Relaxed surfaces of Ga4Sb3As (P-43m)

Miller indices refer to the conventional cell with roughly a = 6.1 Å. A slab's termination, or an adsorbate's site, needn't be the most stable one. Unless it was free, the lattice is the bulk crystal's, which may come from another functional.

A (110) slab (3 As, 12 Ga and 9 Sb atoms), relaxed in r2SCAN+rVV10 with the first 8 atoms held:
24
Lattice="5.9384 0 0 0 8.3982 0 0 0 24.853" pbc="T T F"
Ga 1.431 4.199 11.339
Sb 2.969 2.1 11.414
Sb 2.969 6.299 11.414
Ga 1.431 0 11.49
As 0 0 13.514
Ga 4.507 2.024 13.514
Sb 0 4.199 13.514
Ga 4.507 6.374 13.514
Sb 3.152 2.182 6.846
Sb 3.152 6.216 6.846
Ga 1.983 0 7.634
Ga 1.751 4.199 7.72
Ga 4.434 2.181 9.192
Ga 4.434 6.217 9.192
Sb 5.921 0 9.297
As 5.885 4.199 9.346
Ga 1.331 0 15.643
Sb 2.945 2.073 15.642
Sb 2.945 6.325 15.642
Ga 1.42 4.199 15.736
Ga 4.92 2.154 17.34
Ga 4.92 6.245 17.34
As 0.184 4.199 17.883
Sb 0.271 0 18.1

A (100) slab (6 As, 24 Ga and 18 Sb atoms), relaxed in r2SCAN+rVV10:
48
Lattice="5.9384 0 0 0 11.8768 0 0 0 32.0952" pbc="T T F"
Sb 0.589 9.126 6.894
Sb 2.594 11.233 6.877
Ga 4.63 10.272 8.462
Ga 1.51 7.442 8.746
Ga 1.693 0.857 8.786
Ga 3.568 5.613 8.804
Sb 2.969 3.005 9.684
As 5.857 5.972 9.987
As 5.792 11.824 10.076
Sb 3.126 8.913 10.165
Ga 1.387 4.406 11.324
Ga 4.415 1.544 11.4
Ga 1.425 10.449 11.477
Ga 4.597 7.355 11.627
Sb 2.95 0.057 13.01
Sb 5.912 2.975 12.999
Sb 2.931 5.854 12.978
Sb 0.075 8.923 13.119
Ga 1.387 1.438 14.586
Ga 4.49 4.494 14.593
Ga 1.488 7.321 14.606
Ga 4.507 10.482 14.578
As 0.003 5.939 16.036
Sb 3.004 8.899 16.043
As 5.935 0.001 16.059
Sb 2.935 2.961 16.053
Ga 4.45 1.383 17.489
Ga 1.431 4.544 17.517
Ga 4.551 7.377 17.51
Ga 1.448 10.433 17.502
Sb 5.864 2.984 18.977
Sb 2.988 5.995 19.085
Sb 0.027 8.914 19.096
Sb 3.007 11.792 19.117
Ga 1.342 1.416 20.468
Ga 4.514 4.511 20.619
Ga 1.524 7.482 20.696
Ga 4.552 10.345 20.772
Sb 2.813 2.974 21.93
As 0.146 5.886 22.02
As 0.081 0.034 22.108
Sb 2.97 8.943 22.412
Ga 4.429 1.503 23.349
Ga 4.245 6.795 23.309
Ga 2.371 11.551 23.291
Ga 1.309 4.333 23.633
Sb 5.349 3.188 25.201
Sb 3.344 5.295 25.218

A (110) slab (5 As, 20 Ga and 15 Sb atoms), relaxed in r2SCAN+rVV10 with the first 16 atoms held:
40
Lattice="5.9384 0 0 0 8.3982 0 0 0 33.2511" pbc="T T F"
As 0 0 13.514
Ga 4.507 2.024 13.514
Sb 0 4.199 13.514
Ga 4.507 6.374 13.514
Ga 1.431 0 15.538
Sb 2.969 2.1 15.613
Sb 2.969 6.299 15.613
Ga 1.431 4.199 15.689
Sb 0 0 17.713
Ga 4.507 2.175 17.713
As 0 4.199 17.713
Ga 4.507 6.223 17.713
Ga 1.431 4.199 19.737
Sb 2.969 2.1 19.813
Sb 2.969 6.299 19.813
Ga 1.431 0 19.888
Sb 3.175 2.188 6.795
Sb 3.175 6.211 6.795
Ga 2.025 0 7.602
Ga 1.782 4.199 7.699
Ga 4.477 2.185 9.126
Ga 4.477 6.214 9.126
Sb 0.016 0 9.259
As 5.924 4.199 9.34
Sb 3.008 2.083 11.342
Sb 3.008 6.315 11.342
Ga 1.468 4.199 11.354
Ga 1.422 0 11.482
Ga 4.508 2.022 21.936
Ga 4.508 6.377 21.936
As 0.012 0 21.955
Sb 0.03 4.199 21.952
Ga 1.348 0 24.082
Sb 2.962 2.071 24.074
Sb 2.962 6.327 24.074
Ga 1.444 4.199 24.176
Ga 4.936 2.154 25.772
Ga 4.936 6.244 25.772
As 0.201 4.199 26.316
Sb 0.284 0 26.537

A (110) slab (3 As, 12 Ga and 9 Sb atoms), relaxed in r2SCAN+rVV10 with the first 8 atoms held:
24
Lattice="5.9928 0 0 0 8.4751 0 0 0 24.9501" pbc="T T F"
Ga 1.444 4.238 11.378
Ga 1.444 0 11.53
Sb 2.996 2.119 11.454
Sb 2.996 6.356 11.454
As 0 0 13.573
Ga 4.549 2.043 13.573
Sb 0 4.238 13.573
Ga 4.549 6.433 13.573
Sb 3.162 2.2 6.924
Sb 3.162 6.275 6.924
Ga 2 0 7.707
Ga 1.77 4.238 7.79
Ga 4.486 2.201 9.246
Ga 4.486 6.274 9.246
Sb 5.965 0 9.345
As 5.932 4.238 9.392
Ga 1.357 0 15.686
Sb 2.962 2.094 15.691
Sb 2.962 6.381 15.691
Ga 1.442 4.238 15.781
Ga 4.965 2.177 17.364
Ga 4.965 6.299 17.364
As 0.167 4.238 17.906
Sb 0.251 0 18.118

A (320) slab (7 As, 28 Ga and 21 Sb atoms), relaxed in r2SCAN+rVV10 with the first 24 atoms held:
56
Lattice="5.9928 0 0 0 21.6075 0 0 0 27.0867" pbc="T T F"
Ga 1.444 19.545 11.146
Ga 4.549 8.651 11.206
Sb 2.996 0 11.636
Sb 0 10.804 11.636
Ga 1.444 2.063 12.126
Ga 4.549 12.956 12.067
Sb 2.996 4.155 12.467
As 0 14.959 12.467
Ga 1.444 6.248 12.808
Ga 4.549 16.962 12.868
Sb 2.996 8.311 13.298
Sb 0 19.114 13.298
Ga 4.549 21.267 13.729
Ga 1.444 10.373 13.788
As 0 1.662 14.129
Sb 2.996 12.466 14.129
Ga 4.549 3.665 14.53
Ga 1.444 14.558 14.47
Sb 0 5.817 14.96
Sb 2.996 16.621 14.96
Ga 4.549 7.97 15.391
Ga 1.444 18.684 15.451
As 0 9.973 15.791
Sb 2.996 20.776 15.791
Sb 3.269 0.824 7.194
Sb 3.205 5.15 8.008
Ga 1.472 20.996 8.21
Ga 2.035 2.864 8.381
Sb 3.283 9.08 8.845
As 5.822 19.729 9.213
Ga 1.801 6.972 9.279
Ga 4.581 0.303 9.544
Ga 5.067 15.672 9.544
Sb 3.136 13.456 9.758
Sb 5.986 2.512 9.967
Ga 2.028 11.04 9.986
Ga 4.482 4.69 10.325
Ga 1.484 15.31 10.58
Sb 3.07 17.393 10.599
As 5.97 6.633 10.843
Ga 1.39 1.224 16.189
Ga 4.566 11.99 16.287
Sb 2.964 3.283 16.603
Ga 5.039 16.311 16.603
Sb 0.281 14.023 16.804
Ga 1.42 5.343 17.119
Sb 2.829 7.492 17.389
Ga 5.014 20.396 17.423
As 0.204 18.268 17.537
Ga 1.429 9.714 17.847
Ga 4.973 3.11 18.272
Sb 0.265 0.807 18.568
Sb 3.418 11.359 18.599
Ga 4.911 7.185 18.902
As 0.118 5.053 19.198
Sb 5.496 9.598 19.725

A (311) slab (6 As, 24 Ga and 18 Sb atoms), relaxed in r2SCAN+rVV10 with the first 16 atoms held:
48
Lattice="8.4751 0 0 4.2376 14.0544 0 0 0 23.815" pbc="T T F"
Sb 2.119 5.75 10.754
Sb 6.356 5.75 10.754
Sb 4.238 12.777 10.754
As 8.475 12.777 10.754
Ga 8.475 1.324 11.124
Ga 4.238 1.186 11.189
Ga 6.28 8.328 11.254
Ga 10.67 8.328 11.254
Sb 2.119 1.917 12.561
Sb 6.356 1.917 12.561
As 4.238 8.944 12.561
Sb 8.475 8.944 12.561
Ga 8.475 11.545 12.931
Ga 4.238 11.407 12.996
Ga 2.043 4.495 13.061
Ga 6.433 4.495 13.061
Sb 7.592 6.192 6.893
Sb 11.247 13.332 6.93
Sb 5.698 13.357 6.917
As 4.871 6.296 7.1
Ga 1.894 1.587 8.026
Ga 6.559 1.564 8.036
Ga 4.392 8.447 8.032
Ga 8.361 8.403 8.016
Sb 4.228 2.533 8.841
Sb 10.598 9.525 8.834
As 8.46 2.722 9.021
Sb 6.39 9.778 8.992
Ga 4.282 5.21 9.283
Ga 8.431 5.23 9.285
Ga 10.548 12.258 9.343
Ga 6.414 12.416 9.369
As 8.479 5.177 14.295
Sb 4.267 5.168 14.361
Sb 6.367 12.128 14.369
Sb 10.571 12.217 14.358
Ga 4.207 7.764 14.82
Ga 8.485 7.676 14.915
Ga 2.036 0.654 14.979
Ga 6.227 0.807 14.984
Ga 9.267 3.472 15.885
Ga 3.289 3.323 15.953
Ga 11.416 10.367 16.029
Ga 5.458 10.328 16.068
As 4.126 1.115 16.264
Sb 6.342 7.943 16.427
Sb 8.349 1.16 16.529
Sb 10.587 7.977 16.463

A (320) slab (7 As, 28 Ga and 21 Sb atoms), relaxed in r2SCAN+rVV10 with the first 22 atoms held:
56
Lattice="5.9928 0 0 0 21.6075 0 0 0 25.9148" pbc="T T F"
Ga 4.549 9.632 10.895
Ga 1.444 20.346 10.954
Sb 2.996 0.831 11.295
As 0 11.635 11.295
Ga 1.444 2.924 11.636
Ga 4.549 13.638 11.696
Sb 2.996 4.986 12.126
Sb 0 15.79 12.126
Ga 1.444 7.049 12.617
Ga 4.549 17.942 12.557
Sb 2.996 9.142 12.957
As 0 19.945 12.957
Ga 1.444 11.234 13.298
Ga 4.549 0.341 13.358
Sb 0 2.493 13.788
Sb 2.996 13.297 13.788
Ga 4.549 4.646 14.219
Ga 1.444 15.36 14.279
As 0 6.648 14.62
Sb 2.996 17.452 14.62
Ga 4.549 8.651 15.02
Ga 1.444 19.545 14.96
Sb 2.362 1.028 7.261
Sb 3.099 5.58 7.654
As 0.454 16.397 7.863
Ga 1.659 3.41 8.175
Ga 5.653 14.056 8.45
Sb 3.119 10.117 8.566
Ga 5.18 18.322 8.617
Sb 0.255 20.93 8.646
Ga 2.016 7.737 8.778
Ga 4.38 1.19 9.113
Ga 1.344 12.079 9.246
Sb 3.16 14.031 9.506
As 5.79 3.232 9.713
Ga 4.453 5.315 9.936
Ga 1.663 16.175 10.014
Sb 5.982 7.443 10.426
Sb 3.135 18.358 10.374
Sb 0.14 10.749 15.542
Sb 2.988 21.605 15.498
Ga 1.389 2.038 15.964
Ga 4.701 12.993 15.962
Sb 2.805 4.213 16.237
As 0.158 15.043 16.346
Ga 1.258 6.339 16.706
Ga 4.478 16.923 16.752
Ga 4.998 21.377 17.173
Sb 3.238 8.067 17.252
Ga 2.196 10.649 17.288
Ga 2.5 15.119 17.447
Sb 0.181 19.016 17.357
Ga 4.848 3.916 17.804
As 0.109 1.799 18.067
Sb 3.427 12.716 18.304
Sb 5.391 6.394 18.655

A (211) slab (5 As, 20 Ga and 15 Sb atoms), relaxed in r2SCAN+rVV10 with the first 12 atoms held:
40
Lattice="8.4751 0 0 0 10.3799 0 0 0 26.5128" pbc="T T F"
Sb 2.119 3.46 12.033
Sb 6.356 3.46 12.033
Ga 2.043 6.086 12.077
Ga 6.433 6.086 12.077
Ga 4.238 9.546 13.168
As 0 6.92 13.256
Sb 4.238 6.92 13.256
Ga 0 9.422 13.256
Sb 2.119 0 14.48
Sb 6.356 0 14.48
Ga 2.195 2.626 14.524
Ga 6.28 2.626 14.524
Sb 6.88 0.086 6.957
Ga 6.32 2.474 7.809
Ga 0.884 0.695 7.881
Sb 3.867 3.208 8.086
As 0.059 3.272 8.354
Ga 4.285 5.635 8.834
Ga 0.129 5.657 8.835
Ga 6.302 9.669 9.44
Sb 6.421 6.935 9.51
Sb 2.202 7.07 9.498
Ga 2.271 9.788 9.517
Ga 4.231 2.546 10.71
As 4.293 0.033 10.756
Ga 8.466 2.59 10.79
Sb 8.451 10.328 10.824
As 4.196 3.604 15.525
Sb 0.052 3.625 15.577
Ga 0.08 6.269 15.677
Ga 4.09 6.12 15.805
Sb 6.338 6.743 17.039
Ga 2.032 9.678 17.06
Sb 2.048 6.969 17.243
Ga 6.332 9.659 17.178
Ga 4.708 2.614 17.691
Ga 7.88 2.428 17.799
As 8.41 0.103 18.245
Sb 4.162 0.177 18.474
Sb 6.317 4.339 18.904
